Relaxed point defects in C9F8 (P-1)

Each is one defect in a periodic cell, named by the atoms that it adds and removes. Nearby atoms may have rearranged, and its site needn't be the most stable one. Unless it was free, the lattice is the bulk crystal's, which may come from another functional.

B in place of one C atom (BC53F48, charge -1), loosely relaxed in r2SCAN+rVV10:
102
Lattice="-0.5242 6.0384 -8.3137 7.5065 9.1531 -0.0863 8.1226 -2.786 -8.3625" pbc="T T T"
F 12.268 8.878 -16.427
F 14.133 10.667 -15.684
C 9.385 7.18 -14.917
C 7.381 5.901 -14.493
F 10.27 8.13 -14.416
C 8.318 6.847 -14.081
F 9.696 3.926 -13.659
F 6.323 5.592 -13.684
F 11.802 12.992 -13.704
C 11.227 11.771 -13.561
C 9.109 2.719 -13.512
F 7.777 2.925 -13.352
C 8.145 7.484 -12.758
C 13.533 7.606 -12.805
C 12.941 8.771 -12.658
C 7.576 8.659 -12.591
C 12.377 9.883 -12.512
C 11.792 11.052 -12.367
F 4.691 6.45 -11.665
F 10.053 6.555 -11.693
C 8.72 6.779 -11.559
F 6.106 3.835 -11.362
F 11.499 3.931 -11.391
F 2.782 5.45 -11.357
F 8.135 5.566 -11.389
C 11.662 11.724 -11.053
C 9.545 2.668 -11.003
C 5.081 3.525 -10.56
C 10.469 3.62 -10.589
F 7.571 1.47 -10.495
F 13.921 7.575 -10.474
F 9.701 10.506 -10.519
F 3.184 7.355 -10.371
F 8.545 7.463 -10.409
C 10.62 11.429 -10.181
C 8.497 2.379 -10.138
F 11.257 7.995 -9.484
C 10.373 4.263 -9.368
F 5.851 7.882 -9.444
C 7.156 13.217 -9.373
C 4.986 4.165 -9.334
F 5.897 5.08 -8.981
F 11.283 5.182 -9.012
F 8.09 14.102 -9.011
C 3.005 2.899 -8.862
C 8.381 3 -8.906
C 5.138 11.968 -8.911
F 5.579 0.687 -8.664
F 7.697 9.71 -8.693
C 3.947 3.842 -8.474
C 9.326 3.939 -8.517
C 6.101 12.895 -8.531
C 9.028 -0.483 -8.299
C 11.166 8.561 -8.278
C 5.752 8.453 -8.241
F 7.365 2.707 -8.083
F 9.52 11.727 -8.104
B 10.096 0.506 -7.946
C 6.695 9.394 -7.854
C 12.109 9.506 -7.898
F 9.207 7.322 -7.778
F 7.038 -1.679 -7.734
F 3.824 7.187 -7.731
C 8.002 -0.769 -7.411
C 4.713 8.12 -7.382
C 10.122 8.234 -7.424
F 3.853 4.407 -7.269
F 9.229 4.515 -7.316
C 4.489 0.973 -6.577
C 6.585 10.019 -6.623
F 11.933 5.054 -6.388
F 1.164 4.808 -6.286
F 6.548 4.927 -6.346
F 7.507 10.94 -6.279
F 5.392 1.91 -6.242
C 4.619 8.761 -6.157
C 10.03 8.876 -6.2
C 5.542 9.721 -5.755
C 3.448 0.675 -5.703
F 6.948 6.838 -5.376
F 8.999 8.567 -5.399
F 3.62 8.432 -5.336
C 6.381 5.611 -5.203
F 10.416 5.947 -5.09
F 5.046 5.837 -5.049
C 3.314 1.348 -4.39
C 2.717 2.51 -4.244
C 2.145 3.619 -4.098
C 7.54 3.739 -4.148
C 1.554 4.784 -3.953
C 6.954 4.91 -4.01
F 7.308 9.455 -3.417
C 3.883 0.636 -3.193
C 5.979 9.677 -3.246
F 8.79 6.843 -3.086
F 5.399 8.456 -3.093
C 6.826 5.595 -2.702
C 7.756 6.539 -2.286
F 4.862 4.396 -2.189
C 5.777 5.312 -1.834
F 0.893 1.649 -1.146
F 3 3.601 -0.445

B in place of one C atom (BC53F48, charge +1), loosely relaxed in r2SCAN+rVV10:
102
Lattice="-0.5242 6.0384 -8.3137 7.5065 9.1531 -0.0863 8.1226 -2.786 -8.3625" pbc="T T T"
F 12.194 8.792 -16.479
F 14.033 10.616 -15.675
C 9.3 7.065 -14.969
F 11.236 10.589 -14.712
F 10.231 7.982 -14.645
C 7.325 5.839 -14.466
C 8.263 6.793 -14.082
F 9.721 3.927 -13.663
F 6.305 5.54 -13.646
C 9.114 2.731 -13.465
F 7.796 2.988 -13.239
C 8.166 7.492 -12.78
C 7.567 8.653 -12.634
C 13.209 8.72 -12.595
C 12.707 9.848 -12.243
F 10.136 6.644 -11.795
F 4.673 6.468 -11.672
C 8.802 6.817 -11.597
C 12.288 10.843 -11.623
F 11.514 3.977 -11.379
F 8.273 5.581 -11.404
F 6.25 3.989 -11.092
C 9.589 2.672 -10.976
C 4.355 2.652 -10.683
C 10.493 3.652 -10.577
F 7.627 1.45 -10.455
F 13.966 7.383 -10.476
F 8.642 7.517 -10.463
F 3.059 7.2 -10.394
C 5.201 3.743 -10.334
F 9.886 10.568 -10.319
C 8.539 2.384 -10.114
C 10.694 11.563 -9.988
F 5.884 8.089 -9.588
F 11.299 8.023 -9.548
C 10.365 4.316 -9.366
C 7.076 13.169 -9.364
C 4.968 4.484 -9.202
F 11.256 5.254 -9.014
F 7.993 14.075 -8.993
C 8.385 3.043 -8.907
F 5.791 5.465 -8.855
C 5.07 11.923 -8.942
C 2.983 3.129 -8.752
F 7.795 9.813 -8.754
F 5.615 0.687 -8.666
C 9.306 4.008 -8.525
C 6.015 12.852 -8.526
C 3.873 4.154 -8.391
C 5.818 8.589 -8.355
C 8.957 -0.547 -8.251
C 11.179 8.576 -8.339
F 7.349 2.758 -8.099
F 9.491 11.984 -8.014
C 9.912 0.393 -7.884
F 9.211 7.336 -7.871
F 3.836 7.379 -7.897
C 6.792 9.484 -7.929
C 12.111 9.518 -7.925
F 6.996 -1.757 -7.711
C 4.771 8.249 -7.506
C 10.122 8.246 -7.502
C 7.925 -0.852 -7.373
F 9.155 4.626 -7.349
F 3.681 4.79 -7.26
C 6.698 10.06 -6.674
C 4.473 0.988 -6.607
F 5.373 1.924 -6.256
F 6.412 4.824 -6.337
C 10.016 8.868 -6.267
F 7.629 10.947 -6.286
F 1.076 4.818 -6.245
C 4.699 8.823 -6.249
C 3.421 0.674 -5.752
C 5.655 9.734 -5.809
B 11.337 5.572 -5.693
F 12.06 6.681 -5.637
F 6.919 6.757 -5.456
F 3.679 8.497 -5.45
F 8.989 8.525 -5.478
C 6.309 5.566 -5.219
F 10.238 5.474 -4.972
F 4.994 5.841 -5.017
C 5.576 10.322 -4.459
C 3.283 1.319 -4.425
C 2.717 2.495 -4.255
C 7.516 3.723 -4.171
C 2.166 3.615 -4.094
C 6.912 4.881 -4.024
C 1.59 4.786 -3.929
F 7.425 9.342 -3.382
C 3.848 0.568 -3.251
C 6.095 9.534 -3.266
F 3.341 -0.697 -3.203
F 5.498 8.328 -3.229
F 8.774 6.787 -3.046
C 6.784 5.556 -2.712
C 7.717 6.489 -2.274
F 4.788 4.371 -2.23
C 5.716 5.274 -1.867
F 0.91 1.659 -1.089
F 2.773 3.49 -0.38

B in place of one C atom (BC53F48, atomic moments summing to 0.6 μB), loosely relaxed in r2SCAN+rVV10:
102
Lattice="-0.5242 6.0384 -8.3137 7.5065 9.1531 -0.0863 8.1226 -2.786 -8.3625" pbc="T T T"
F 12.242 8.833 -16.473
F 14.078 10.671 -15.702
C 9.337 7.105 -14.97
F 11.405 10.844 -14.74
F 10.26 8.025 -14.637
C 7.371 5.858 -14.492
C 8.302 6.81 -14.089
F 6.354 5.548 -13.678
F 9.622 3.936 -13.649
C 9.033 2.723 -13.478
F 7.714 2.955 -13.252
C 13.596 7.53 -12.853
C 8.192 7.485 -12.776
C 13.041 8.703 -12.676
C 7.61 8.655 -12.625
C 12.552 9.802 -12.208
F 10.108 6.554 -11.762
C 12.086 10.866 -11.753
F 4.682 6.488 -11.719
C 8.779 6.775 -11.588
F 11.492 3.923 -11.424
F 8.201 5.558 -11.419
F 6.163 3.93 -11.075
C 9.549 2.657 -10.999
C 11.758 11.765 -10.741
C 10.474 3.619 -10.608
F 13.952 7.44 -10.503
F 7.586 1.454 -10.448
F 8.616 7.467 -10.449
C 5.101 3.671 -10.307
F 9.799 10.54 -10.23
C 8.506 2.38 -10.124
C 10.64 11.539 -9.923
F 5.844 8.009 -9.591
F 11.293 7.965 -9.531
C 10.383 4.283 -9.395
C 7.116 13.205 -9.388
C 4.908 4.405 -9.154
F 11.292 5.208 -9.059
F 8.023 14.124 -9.03
C 8.391 3.033 -8.908
C 5.121 11.947 -8.94
F 5.775 5.372 -8.833
F 7.749 9.736 -8.752
F 5.625 0.636 -8.669
C 2.944 3.098 -8.673
C 9.336 3.979 -8.535
C 6.062 12.887 -8.541
C 5.771 8.508 -8.354
C 9.006 -0.494 -8.273
C 3.839 4.104 -8.314
C 11.183 8.535 -8.33
F 7.381 2.743 -8.072
C 9.955 0.445 -7.891
F 3.771 7.313 -7.904
C 6.743 9.403 -7.928
C 12.12 9.479 -7.929
F 9.444 11.94 -7.931
F 7.05 -1.724 -7.759
F 9.212 7.315 -7.847
C 4.72 8.17 -7.511
C 10.129 8.221 -7.482
C 7.972 -0.818 -7.406
F 9.232 4.578 -7.346
F 3.677 4.74 -7.156
C 6.642 9.977 -6.672
C 4.48 0.961 -6.619
F 5.389 1.891 -6.272
F 1.019 4.835 -6.269
F 6.491 4.835 -6.335
C 4.648 8.753 -6.257
C 10.018 8.861 -6.258
F 7.575 10.872 -6.296
C 3.426 0.671 -5.76
C 5.594 9.669 -5.815
B 11.57 5.787 -5.626
F 12.341 6.861 -5.501
F 3.613 8.43 -5.469
F 8.988 8.544 -5.463
F 6.98 6.766 -5.443
C 6.375 5.573 -5.219
F 10.372 5.774 -5.06
F 5.057 5.834 -5.021
C 3.285 1.343 -4.448
C 2.692 2.507 -4.294
C 7.567 3.727 -4.16
C 2.121 3.615 -4.13
C 1.527 4.775 -3.955
C 6.965 4.887 -4.017
F 7.355 9.351 -3.433
C 3.867 0.624 -3.261
C 6.021 9.576 -3.299
F 5.443 8.352 -3.184
F 3.321 -0.614 -3.142
F 8.799 6.81 -3.077
C 6.829 5.565 -2.709
C 7.755 6.513 -2.291
F 4.844 4.37 -2.21
F 3.654 1.282 -2.113
C 5.767 5.284 -1.857
F 0.962 1.729 -1.118
F 2.817 3.557 -0.381
